Relaxed structures from a DFT study of octafluorocyclobutane adsorbed on hydroxylated hexagonal La2O3(0001), with 10.0 OH per nm²

They can include metastable forms and reference structures, such as a clean host or a free molecule. Learned potentials proposed many of the starting structures, and made any amorphous part.

A slab (C4F8H12La36O60), relaxed in r2SCAN+rVV10 with the first 45 atoms held:
120
Lattice="11.7859 0 0 -5.893 10.2069 0 0 0 33" pbc="T T F"
O 1.963 1.134 5
O 5.891 1.134 5
O 9.82 1.134 5
O -0.001 4.536 5
O 3.927 4.536 5
O 7.856 4.536 5
O -1.966 7.938 5
O 1.963 7.938 5
O 5.891 7.938 5
La -0.001 2.267 5.603
La 3.928 2.267 5.603
La 7.856 2.267 5.603
La -1.965 5.67 5.603
La 1.963 5.67 5.603
La 5.892 5.67 5.603
La -3.93 9.072 5.603
La -0.001 9.072 5.603
La 3.928 9.072 5.603
O 3.926 0 7.106
O 7.855 0 7.106
O 11.784 0 7.106
O 1.962 3.402 7.106
O 5.891 3.402 7.106
O 9.82 3.402 7.106
O -0.002 6.805 7.106
O 3.926 6.805 7.106
O 7.855 6.805 7.106
La 1.96 1.131 8.585
La 5.888 1.131 8.585
La 9.817 1.131 8.585
La -0.005 4.533 8.585
La 3.924 4.533 8.585
La 7.853 4.533 8.585
La -1.969 7.936 8.585
La 1.96 7.936 8.585
La 5.888 7.936 8.585
O -0.004 2.265 9.241
O 3.924 2.265 9.241
O 7.853 2.265 9.241
O -1.968 5.668 9.241
O 1.96 5.668 9.241
O 5.889 5.668 9.241
O -3.933 9.07 9.241
O -0.004 9.07 9.241
O 3.924 9.07 9.241
O 1.884 1.146 11.043
O 5.871 1.059 11.009
O 9.893 1.186 11.047
O 5.887 7.931 10.963
O 3.966 4.571 11.116
O 7.779 4.568 11.08
O -1.892 7.866 11.112
O 1.947 7.921 11.133
O -0.006 4.555 11.234
La 3.89 2.218 11.677
La 7.845 2.215 11.696
La 2.029 5.651 11.747
La 5.887 5.775 11.734
La -3.936 9.041 11.715
La 0 9.089 11.672
La 3.99 9.119 11.742
La 0.001 2.264 11.795
La -2.064 5.626 11.758
O 5.801 2.785 13.232
O -5.659 9.854 13.249
O 2.404 3.16 13.308
O -3.997 7.085 13.292
O 4.057 7.317 13.313
O 3.655 0.1 13.357
O 8.152 0.267 13.396
O 9.154 3.262 13.355
H 5.876 3.663 13.688
O 0.063 8.708 14.014
O -1.59 5.835 14.132
O 1.74 5.827 14.113
O 5.847 5.204 14.239
O -0.128 2.344 14.389
La 1.848 1.121 14.571
La 5.91 7.788 14.738
La 5.835 0.806 14.81
La 3.667 4.549 14.841
La 8.077 4.757 14.809
La 9.561 1.449 14.915
La -1.943 7.984 14.932
La 2.128 8.017 14.888
La 0.055 4.604 15.195
O 3.917 2.196 15.708
O 7.304 2.575 15.745
O 4.4 9.471 15.742
O -4.069 9.329 15.883
O 3.942 6.642 16.192
O 0.114 6.894 16.292
O -1.947 3.657 16.38
O -3.818 6.666 16.36
O 1.722 9.99 16.357
H 3.727 2.317 16.645
H -4.024 8.743 16.647
H 3.971 9.366 16.599
O -1.123 9.658 16.565
H 7.445 2.358 16.673
O 2.027 4.115 16.685
H 1.051 9.845 17.038
H -1.876 10.092 16.978
F 0.499 1.728 17.109
H -0.005 7.364 17.124
H 3.976 6.663 17.152
H -2.103 3.686 17.327
H 2.048 4.861 17.294
H 8.023 6.482 17.302
F 2.33 1.237 18.228
C 1.041 1.593 18.32
F 10.763 0.474 18.86
F -0.148 3.612 18.937
C 0.238 0.652 19.283
C 0.832 2.782 19.323
F -5.094 9.684 19.562
F 1.916 3.468 19.667
C 0.324 1.75 20.4
F -0.822 2.055 21.008
F 1.269 1.469 21.306

A slab (C4F8H12La36O60), relaxed in r2SCAN+rVV10 with the first 45 atoms held:
120
Lattice="11.7859 0 0 -5.893 10.2069 0 0 0 33" pbc="T T F"
O 1.963 1.134 5
O 5.891 1.134 5
O 9.82 1.134 5
O -0.001 4.536 5
O 3.927 4.536 5
O 7.856 4.536 5
O -1.966 7.938 5
O 1.963 7.938 5
O 5.891 7.938 5
La -0.001 2.267 5.603
La 3.928 2.267 5.603
La 7.856 2.267 5.603
La -1.965 5.67 5.603
La 1.963 5.67 5.603
La 5.892 5.67 5.603
La -3.93 9.072 5.603
La -0.001 9.072 5.603
La 3.928 9.072 5.603
O 3.926 0 7.106
O 7.855 0 7.106
O 11.784 0 7.106
O 1.962 3.402 7.106
O 5.891 3.402 7.106
O 9.82 3.402 7.106
O -0.002 6.805 7.106
O 3.926 6.805 7.106
O 7.855 6.805 7.106
La 1.96 1.131 8.585
La 5.888 1.131 8.585
La 9.817 1.131 8.585
La -0.005 4.533 8.585
La 3.924 4.533 8.585
La 7.853 4.533 8.585
La -1.969 7.936 8.585
La 1.96 7.936 8.585
La 5.888 7.936 8.585
O -0.004 2.265 9.241
O 3.924 2.265 9.241
O 7.853 2.265 9.241
O -1.968 5.668 9.241
O 1.96 5.668 9.241
O 5.889 5.668 9.241
O -3.933 9.07 9.241
O -0.004 9.07 9.241
O 3.924 9.07 9.241
O 5.884 1.048 11.009
O 1.891 1.16 11.043
O 9.889 1.181 11.043
O 5.885 7.939 10.962
O 3.977 4.567 11.104
O 7.781 4.573 11.084
O -1.922 7.881 11.123
O 1.937 7.902 11.135
O -0.002 4.561 11.252
La 3.912 2.211 11.679
La 7.853 2.221 11.685
La 2.045 5.638 11.747
La 5.887 5.788 11.739
La -0.005 9.072 11.657
La 3.986 9.114 11.746
La -0.002 2.249 11.796
La -2.064 5.632 11.751
La -3.968 9.077 11.751
O 5.857 2.766 13.218
O 6.004 9.877 13.247
O 2.503 3.179 13.331
O 9.182 3.256 13.343
O -4.056 7.148 13.308
O 4.045 7.284 13.314
O 3.635 0.143 13.409
O 8.156 0.24 13.404
H 5.877 3.644 13.678
O 0.039 8.672 13.989
O 1.734 5.793 14.132
O -1.675 5.854 14.124
O 5.844 5.185 14.234
O -0.088 2.372 14.331
La 1.939 1.299 14.704
La 5.908 0.772 14.772
La 9.654 1.416 14.847
La 8.061 4.72 14.817
La 5.885 7.831 14.753
La 3.688 4.577 14.87
La -2.005 8.015 14.917
La 2.1 7.98 14.867
La -0.005 4.637 15.173
O 4.169 2.247 15.725
O 7.432 2.484 15.744
O -4.073 9.383 15.847
O 4.337 9.447 15.857
O 3.899 6.601 16.225
O 7.904 6.659 16.316
O 0.072 6.886 16.272
O 1.851 3.555 16.397
O -1.901 3.663 16.392
O 1.685 9.874 16.402
H 3.658 9.416 16.547
O -1.122 9.654 16.564
H 4.045 2.241 16.678
H 7.535 2.199 16.659
H -4.083 8.923 16.691
H 0.956 9.718 17.018
H -1.859 10.084 17.007
H -0.028 7.366 17.099
H 3.895 6.801 17.164
H 1.936 3.476 17.35
H 9.562 3.615 17.295
H 7.937 6.572 17.273
F 0.077 1.212 17.361
F 9.804 1.21 18.128
C 11.085 0.91 18.395
F 6.449 9.048 18.617
F 4.278 8.873 18.872
C 5.33 9.675 19.009
F 1.042 1.92 19.72
C -0.239 1.524 19.762
F -1.004 2.498 20.252
C 11.388 0.116 20.435
F -5.249 9.898 21.147
F 10.265 0.029 21.159

A slab (C4F8H12La36O60), relaxed in r2SCAN+rVV10 with the first 45 atoms held:
120
Lattice="11.7859 0 0 -5.893 10.2069 0 0 0 33" pbc="T T F"
O 1.963 1.134 5
O 5.891 1.134 5
O 9.82 1.134 5
O -0.001 4.536 5
O 3.927 4.536 5
O 7.856 4.536 5
O -1.966 7.938 5
O 1.963 7.938 5
O 5.891 7.938 5
La -0.001 2.267 5.603
La 3.928 2.267 5.603
La 7.856 2.267 5.603
La -1.965 5.67 5.603
La 1.963 5.67 5.603
La 5.892 5.67 5.603
La -3.93 9.072 5.603
La -0.001 9.072 5.603
La 3.928 9.072 5.603
O 3.926 0 7.106
O 7.855 0 7.106
O 11.784 0 7.106
O 1.962 3.402 7.106
O 5.891 3.402 7.106
O 9.82 3.402 7.106
O -0.002 6.805 7.106
O 3.926 6.805 7.106
O 7.855 6.805 7.106
La 1.96 1.131 8.585
La 5.888 1.131 8.585
La 9.817 1.131 8.585
La -0.005 4.533 8.585
La 3.924 4.533 8.585
La 7.853 4.533 8.585
La -1.969 7.936 8.585
La 1.96 7.936 8.585
La 5.888 7.936 8.585
O -0.004 2.265 9.241
O 3.924 2.265 9.241
O 7.853 2.265 9.241
O -1.968 5.668 9.241
O 1.96 5.668 9.241
O 5.889 5.668 9.241
O -3.933 9.07 9.241
O -0.004 9.07 9.241
O 3.924 9.07 9.241
O 5.883 1.049 11.009
O 1.891 1.159 11.043
O 9.89 1.181 11.043
O 5.884 7.939 10.962
O 3.977 4.569 11.106
O 7.779 4.574 11.084
O -1.921 7.88 11.123
O 1.939 7.902 11.136
O -0.002 4.559 11.251
La 3.911 2.211 11.679
La 7.853 2.221 11.685
La 2.044 5.637 11.746
La 5.888 5.788 11.74
La -0.005 9.073 11.658
La 3.987 9.115 11.747
La -0.001 2.248 11.796
La -2.064 5.63 11.75
La -3.967 9.075 11.752
O 5.855 2.77 13.217
O 6.015 9.874 13.248
O 2.498 3.177 13.331
O 9.184 3.259 13.339
O -4.057 7.141 13.308
O 4.045 7.293 13.321
O 3.642 0.142 13.405
O 8.15 0.245 13.399
H 5.875 3.647 13.679
O 0.044 8.667 13.989
O 1.737 5.789 14.133
O -1.67 5.853 14.121
O 5.839 5.187 14.238
O -0.091 2.365 14.337
La 1.937 1.294 14.701
La 5.909 0.77 14.768
La 9.646 1.421 14.85
La 8.06 4.723 14.813
La 5.886 7.833 14.761
La 3.687 4.57 14.872
La -1.998 8.011 14.919
La 2.102 7.975 14.865
La -0.004 4.631 15.171
O 4.167 2.241 15.723
O 7.422 2.49 15.74
O -4.057 9.377 15.842
O 4.34 9.458 15.856
O 3.895 6.599 16.225
O 7.914 6.655 16.316
O 0.075 6.88 16.272
O 1.846 3.538 16.398
O -1.907 3.657 16.384
O 1.705 9.882 16.397
H 3.631 9.447 16.519
O -1.107 9.65 16.563
H 4.038 2.242 16.676
H 7.528 2.218 16.658
H -4.067 8.922 16.688
H 0.982 9.729 17.023
H -1.839 10.086 17.007
H -0.026 7.363 17.098
H 3.881 6.792 17.166
H 9.593 3.599 17.298
H 7.946 6.566 17.272
H 1.916 3.463 17.353
F 0.343 1.01 17.693
F 9.968 1.145 18.066
F 6.033 8.531 18.179
C 11.131 0.659 18.508
F 4.001 8.827 18.947
C 5.238 9.335 18.887
C -0.341 1.015 20.007
F 0.706 1.82 20.194
C 5.799 9.704 20.309
F -4.681 9.419 20.419
F 10.374 1.496 20.651
F 5.13 9.201 21.345

A slab (C4F8H12La36O60), relaxed in r2SCAN+rVV10 with the first 45 atoms held:
120
Lattice="11.7859 0 0 -5.893 10.2069 0 0 0 33" pbc="T T F"
O 1.963 1.134 5
O 5.891 1.134 5
O 9.82 1.134 5
O -0.001 4.536 5
O 3.927 4.536 5
O 7.856 4.536 5
O -1.966 7.938 5
O 1.963 7.938 5
O 5.891 7.938 5
La -0.001 2.267 5.603
La 3.928 2.267 5.603
La 7.856 2.267 5.603
La -1.965 5.67 5.603
La 1.963 5.67 5.603
La 5.892 5.67 5.603
La -3.93 9.072 5.603
La -0.001 9.072 5.603
La 3.928 9.072 5.603
O 3.926 0 7.106
O 7.855 0 7.106
O 11.784 0 7.106
O 1.962 3.402 7.106
O 5.891 3.402 7.106
O 9.82 3.402 7.106
O -0.002 6.805 7.106
O 3.926 6.805 7.106
O 7.855 6.805 7.106
La 1.96 1.131 8.585
La 5.888 1.131 8.585
La 9.817 1.131 8.585
La -0.005 4.533 8.585
La 3.924 4.533 8.585
La 7.853 4.533 8.585
La -1.969 7.936 8.585
La 1.96 7.936 8.585
La 5.888 7.936 8.585
O -0.004 2.265 9.241
O 3.924 2.265 9.241
O 7.853 2.265 9.241
O -1.968 5.668 9.241
O 1.96 5.668 9.241
O 5.889 5.668 9.241
O -3.933 9.07 9.241
O -0.004 9.07 9.241
O 3.924 9.07 9.241
O 5.877 1.054 11.01
O 1.891 1.153 11.035
O 9.892 1.183 11.049
O 5.885 7.932 10.961
O 3.969 4.565 11.114
O 7.782 4.574 11.079
O -1.911 7.88 11.125
O 1.942 7.911 11.125
O -0.002 4.555 11.259
La 3.899 2.209 11.681
La 7.851 2.224 11.687
La 2.039 5.652 11.743
La 5.885 5.779 11.733
La -3.963 9.072 11.747
La 0.003 9.079 11.656
La 3.99 9.115 11.745
La 0.007 2.242 11.809
La -2.063 5.631 11.752
O 5.837 2.787 13.209
O 6.026 9.861 13.227
O 2.466 3.15 13.337
O -4.038 7.135 13.309
O 4.041 7.264 13.298
O 3.626 0.135 13.422
O 8.125 0.272 13.388
O 9.177 3.27 13.353
H 5.886 3.656 13.682
O 0.047 8.679 13.989
O 1.73 5.797 14.124
O -1.659 5.858 14.125
O 5.856 5.198 14.242
O -0.097 2.338 14.363
La 1.929 1.267 14.735
La 5.885 7.815 14.727
La 5.894 0.786 14.763
La 3.681 4.575 14.836
La 8.069 4.746 14.827
La 9.61 1.433 14.859
La -1.987 8.021 14.903
La 2.097 7.987 14.892
La 0.002 4.622 15.161
O 4.147 2.259 15.712
O 7.389 2.52 15.731
O 4.267 9.408 15.698
O -4.107 9.358 15.891
O 3.899 6.586 16.229
O 0.082 6.885 16.269
O -1.92 3.648 16.398
O 1.848 3.621 16.421
O -3.844 6.69 16.355
O 1.677 9.919 16.406
H 3.796 9.366 16.541
H -4.051 8.7 16.595
O -1.13 9.665 16.552
H 4.065 2.231 16.67
H 7.504 2.26 16.651
H 0.936 9.769 17.01
H -1.885 10.043 17.011
H -0.029 7.35 17.103
H 3.894 6.712 17.181
F -0.026 1.137 17.316
H 9.672 3.619 17.338
H 8.002 6.523 17.299
H 2.079 3.652 17.351
F 2.517 1.224 18.17
F 5.59 8.847 18.323
C 0.112 1.047 18.639
C 1.604 1.09 19.141
F -3.645 8.947 19.06
F -0.678 1.942 19.241
C 5.858 9.794 19.223
C -4.426 9.831 19.689
F 1.82 2.004 20.09
F 4.991 9.721 20.237
F -4.262 9.727 21.01
